Relaxed surfaces of InGa2N3 (Cm)

Miller indices refer to the conventional cell with roughly a = 12.1 Å, b = 3.3 Å, c = 7.8 Å, beta = 104.8°. A slab's termination, or an adsorbate's site, needn't be the most stable one. Unless it was free, the lattice is the bulk crystal's, which may come from another functional.

A (111) slab (16 Ga, 8 In and 24 N atoms), relaxed in r2SCAN+rVV10 with the first 24 atoms held:
48
Lattice="6.3036 0 0 -1.1544 8.4377 0 0 0 23.9265" pbc="T T F"
N 5.329 2.541 10.039
N 0.888 5.278 10.046
In 4.259 7.02 10.018
In 0.87 1.453 10.06
Ga 2.604 4.239 10.052
N 2.463 8.201 10.057
N 4.051 5.141 10.929
Ga 3.961 1.49 11.007
Ga -0.544 4.222 10.992
Ga 1.15 7.035 10.986
N -0.48 8.021 10.979
N 2.347 2.588 11.06
In 0.014 0.056 12.908
N 4.472 1.144 12.887
Ga 1.747 2.842 12.9
N 0.032 3.882 12.894
In 3.403 5.623 12.866
N 1.606 6.804 12.905
Ga 4.904 2.825 13.841
N 3.195 3.744 13.777
Ga 0.293 5.639 13.834
N 4.967 6.624 13.827
Ga 3.105 0.093 13.855
N 1.49 1.192 13.908
In 6.124 0.07 7.187
In 1.692 2.882 7.235
N 4.418 1.185 7.281
N -0.063 3.913 7.293
N 1.801 6.645 7.403
Ga 3.343 5.681 7.532
N 1.513 0.959 8.021
N 4.946 6.562 7.966
Ga 4.887 2.856 8.115
Ga 0.349 5.593 8.086
Ga 2.009 8.417 8.095
N 3.248 3.921 8.196
N 5.499 2.452 15.743
N 0.817 5.366 15.747
N 2.532 8.144 15.714
Ga 0.933 1.434 15.835
In 2.618 4.197 15.88
In 4.339 7.018 15.907
Ga 3.895 1.511 16.349
Ga 0.985 7.202 16.335
Ga 5.642 4.285 16.372
N 2.326 2.336 16.735
N -0.469 8.212 16.685
N 4.157 5.183 16.878

A (010) slab (28 Ga, 14 In and 42 N atoms), relaxed in r2SCAN+rVV10:
84
Lattice="7.857 0 0 3.2264 11.7361 0 0 0 24.1969" pbc="T T F"
N 4.04 9.778 6.908
N 8.179 6.005 7.027
In 3.877 3.848 7.14
In 3.326 11.716 7.092
N 4.696 1.953 7.174
N 1.494 1.489 7.261
N 5.131 5.456 7.289
Ga 7.594 7.715 7.449
N 8.736 9.164 7.383
Ga 3.237 0.888 7.535
Ga 6.858 4.808 7.509
Ga 2.672 8.685 7.459
In 5.301 9.737 8.627
N 6.564 0.149 8.699
N 2.457 3.966 8.705
In 1.63 5.879 8.69
Ga 5.785 1.913 8.765
Ga 1.116 2.598 8.789
N 7.147 3.391 8.838
Ga 4.882 6.548 8.843
N 6.302 7.887 8.847
Ga 8.505 10.413 8.833
N 3.118 7.414 8.858
N 6.759 11.291 8.881
In 7.843 0.041 10.412
In 3.722 3.873 10.42
N 8.186 6.034 10.408
N 4.079 9.862 10.391
Ga 3.297 0.677 10.504
N 1.508 1.568 10.47
N 4.744 2.006 10.451
Ga 6.912 4.555 10.496
N 5.159 5.464 10.487
Ga 7.403 7.805 10.478
Ga 2.746 8.49 10.491
N 8.764 9.279 10.496
N 6.57 0.165 12.098
Ga 5.786 1.924 12.098
Ga 1.144 2.607 12.098
N 7.156 3.399 12.098
N 2.457 3.999 12.098
In 9.452 5.912 12.098
Ga 4.921 6.543 12.098
N 3.129 7.427 12.098
N 6.339 7.892 12.098
In 5.317 9.753 12.098
Ga 8.53 10.414 12.098
N 6.776 11.329 12.098
Ga 3.297 0.677 13.693
N 1.508 1.568 13.727
N 4.744 2.006 13.746
Ga 6.912 4.555 13.701
N 5.159 5.464 13.709
Ga 7.403 7.805 13.719
Ga 2.746 8.49 13.706
N 8.764 9.279 13.701
In 7.843 0.041 13.785
In 3.722 3.873 13.777
N 8.186 6.034 13.789
N 4.079 9.862 13.806
N 3.118 7.414 15.339
N 6.302 7.887 15.35
N 6.759 11.291 15.316
Ga 5.785 1.913 15.432
Ga 1.116 2.598 15.408
N 7.147 3.391 15.359
Ga 4.882 6.548 15.354
Ga 8.505 10.413 15.364
N 6.564 0.149 15.498
N 2.457 3.966 15.492
In 1.63 5.879 15.507
In 5.301 9.737 15.569
Ga 3.237 0.888 16.662
Ga 6.858 4.808 16.688
Ga 7.594 7.715 16.748
Ga 2.672 8.685 16.738
N 8.736 9.164 16.813
N 1.494 1.489 16.936
N 5.131 5.456 16.908
N 4.696 1.953 17.023
In 3.877 3.848 17.057
In 3.326 11.716 17.105
N 8.179 6.005 17.17
N 4.04 9.778 17.289

A (101) slab (16 Ga, 8 In and 24 N atoms), relaxed in r2SCAN+rVV10 with the first 24 atoms held:
48
Lattice="3.2856 0 0 0 16.1424 0 0 0 24.0201" pbc="T T F"
N 1.643 0.787 10.026
N 1.643 11.561 10.126
Ga 1.643 13.466 10.14
Ga 1.643 2.725 10.153
Ga 1.643 7.993 10.182
N 1.643 6.042 10.289
N 0 3.393 11.11
Ga 0 5.398 11.122
N 0 8.609 11.096
In 0 10.751 11.138
N 0 13.976 11.133
In 0 16.124 11.055
N 0 6.161 12.882
N 0 0.793 12.982
Ga 0 2.697 12.996
Ga 0 8.098 13.009
Ga 0 13.367 13.038
N 0 11.416 13.145
In 1.643 5.356 13.911
N 1.643 3.208 13.989
N 1.643 8.766 13.966
Ga 1.643 10.772 13.979
N 1.643 13.983 13.952
In 1.643 16.125 13.994
N 0 11.725 7.093
N 0 6.189 7.151
N 0 0.618 7.372
Ga 0 7.922 7.646
Ga 0 13.455 7.626
Ga 0 2.408 7.658
In 1.643 10.876 8.04
In 1.643 5.394 8.131
Ga 1.643 0.057 8.165
N 1.643 3.247 8.222
N 1.643 8.707 8.286
N 1.643 14.235 8.3
N 1.643 11.558 15.816
N 1.643 6.194 15.91
Ga 1.643 8.116 15.898
Ga 1.643 13.496 15.879
Ga 1.643 2.652 15.965
N 1.643 0.685 16.103
N 0 14.152 16.615
Ga 0 15.977 16.601
N 0 3.228 16.728
N 0 8.612 16.747
In 0 10.642 16.707
In 0 5.263 16.778

A (313) slab (28 Ga, 14 In and 42 N atoms), relaxed in r2SCAN+rVV10 with the first 36 atoms held:
84
Lattice="7.8311 0 0 -3.2463 11.7418 0 0 0 24.4519" pbc="T T F"
In 7.804 -0.001 10.531
N 3.701 9.826 10.465
Ga 4.612 0.643 10.563
N 6.358 1.588 10.598
N 3.3 2.023 10.551
In 4.147 3.936 10.603
Ga 0.871 4.638 10.6
N 2.662 5.479 10.566
Ga 0.468 7.824 10.59
Ga 5.077 8.46 10.574
N -0.913 9.279 10.579
N -0.428 6.094 10.692
N 1.633 7.875 12.112
N 1.232 0.072 12.199
Ga 6.635 2.687 12.247
N 0.594 3.529 12.214
Ga -1.6 5.873 12.237
Ga 3.009 6.509 12.222
N 4.85 7.328 12.226
In 2.49 9.79 12.178
Ga -0.702 10.434 12.21
N 1.044 11.379 12.246
In 2.079 1.985 12.25
N 5.335 4.143 12.34
N -0.435 5.924 13.76
In 0.422 7.839 13.826
N 3.749 9.863 13.846
In 0.011 0.035 13.898
Ga 4.567 0.737 13.895
N 6.357 1.578 13.861
Ga 4.164 3.923 13.885
Ga 0.941 4.559 13.869
N 2.782 5.377 13.874
Ga 5.061 8.483 13.858
N -1.024 9.429 13.893
N 3.267 2.192 13.987
N 3.385 1.929 7.057
N -0.415 5.896 7.06
In 4.036 3.889 7.225
In 0.344 7.813 7.261
N 3.62 9.895 7.337
N 2.706 5.466 7.386
N -1.034 9.327 7.358
N 6.522 1.336 7.492
Ga 4.358 11.593 7.543
Ga 4.742 0.804 7.594
Ga 0.975 4.814 7.571
Ga 5.05 8.76 7.62
N 1.213 0.021 8.773
In 2.097 1.933 8.752
In -1.58 5.898 8.846
Ga 6.712 2.609 8.92
N 5.385 3.988 8.851
Ga 2.961 6.579 8.948
N 4.734 7.401 8.95
Ga 2.506 9.721 8.905
Ga -0.658 10.387 8.911
N 0.628 3.515 8.966
N 1.617 8.003 8.987
N 1.152 11.193 8.97
Ga 6.704 2.623 15.501
N 0.71 3.398 15.488
N 5.309 3.97 15.471
Ga 3.02 6.518 15.518
N 4.762 7.445 15.527
N 1.053 11.337 15.47
Ga 2.115 1.974 15.614
In -1.613 5.859 15.575
N 1.662 7.874 15.573
In 2.525 9.785 15.624
Ga -0.701 10.508 15.557
N 1.247 0.241 15.66
Ga 4.652 0.903 16.838
Ga 7.668 0.032 16.948
Ga 0.988 4.745 16.862
Ga 5.145 8.814 16.861
N 6.438 1.413 16.976
In 3.997 3.885 17.143
N 2.692 5.468 17.099
N -0.927 9.348 17.071
N 3.208 1.981 17.21
In 0.321 7.721 17.213
N 3.837 10.041 17.267
N -0.444 5.795 17.357
